Relaxed structures: Fm-3m AgCl(100) on I4/mmm Sr2TiO4(001)

1 cell of AgCl(100) on 1 of Sr2TiO4(001), with [01-1] along [010]; the film is strained by −0.2% and −0.2% in the plane and +0.4% along its normal. The learned potential PET-MAD placed the film on the substrate, for up to three pairs of terminations. DFT then relaxed up to 6 Å on each side of the interface, with the rest of the substrate held and the rest of the film rigid, and the same atoms of each slab alone.

The interface (8 Ag, 8 Cl, 12 O, 6 Sr and 3 Ti atoms), relaxed in r2SCAN+rVV10:
37
Lattice="3.8813 0 0 0 3.8813 0 0 0 51.84" pbc="T T F"
O 3.874 3.88 6.628
Sr 1.946 1.946 6.794
Ti 0.002 0.004 8.568
O 1.937 0.001 8.581
O 3.878 1.942 8.579
Sr 1.942 1.944 10.426
O 3.876 0.001 10.581
O 1.941 1.941 12.894
Sr 0 0 13.052
O 1.941 0 14.883
O 0 1.941 14.883
Ti 1.941 1.941 14.883
Sr 0 0 16.714
O 1.941 1.941 16.873
O 0.003 3.877 19.181
Sr 1.943 1.941 19.336
Ti 0.003 0 21.168
O 0.003 1.937 21.167
O 1.944 3.879 21.167
Sr 1.943 1.94 22.983
O 0.004 3.877 23.133
Ag 0.009 3.878 25.495
Cl 1.949 1.936 25.867
Cl 0.009 3.872 28.459
Ag 1.951 1.94 28.58
Cl 1.946 1.852 31.273
Ag 0.005 3.793 31.273
Ag 1.946 1.852 34.036
Cl 0.005 3.793 34.036
Cl 1.946 1.852 36.799
Ag 0.005 3.793 36.799
Ag 1.946 1.852 39.562
Cl 0.005 3.793 39.562
Cl 1.976 1.87 42.286
Ag 0.035 3.806 42.42
Ag 1.961 1.867 44.988
Cl 0.021 3.813 45.203

The strained slab of Fm-3m AgCl(100) alone (8 Ag and 8 Cl atoms), relaxed in r2SCAN+rVV10:
16
Lattice="3.8813 0 0 0 3.8813 0 0 0 33.6" pbc="T T F"
Cl 1.903 2.603 7.016
Ag 3.826 0.769 7.409
Ag 1.946 1.79 9.689
Cl 0.003 3.755 9.957
Cl 1.944 1.82 12.653
Ag 0.003 3.761 12.653
Ag 1.944 1.82 15.416
Cl 0.003 3.761 15.416
Cl 1.944 1.82 18.179
Ag 0.003 3.761 18.179
Ag 1.944 1.82 20.942
Cl 0.003 3.761 20.942
Cl 1.974 1.837 23.667
Ag 0.033 3.773 23.8
Ag 1.959 1.835 26.368
Cl 0.019 3.781 26.584
